Relaxed crystal structures

AuGaAl (F-43m), relaxed in PBEsol:
{"group": "F-43m", "cell": {"a": 6.021}, "sites": [["Au", "4a", 0, 0, 0], ["Ga", "4c", 0.25, 0.25, 0.25], ["Al", "4d", 0.75, 0.75, 0.75]]}

AuGaAl (P4/nmm), relaxed in r2SCAN:
{"group": "P4/nmm", "origin": 2, "cell": {"a": 4.286, "c": 6.005}, "sites": [["Al", "2a", 0.75, 0.25, 0], ["Ga", "2b", 0.75, 0.25, 0.5], ["Au", "2c", 0.25, 0.25, 0.2388]]}

LiAuGa (F-43m), relaxed in r2SCAN:
{"group": "F-43m", "cell": {"a": 6.039}, "sites": [["Au", "4a", 0, 0, 0], ["Ga", "4c", 0.25, 0.25, 0.25], ["Li", "4d", 0.75, 0.75, 0.75]]}
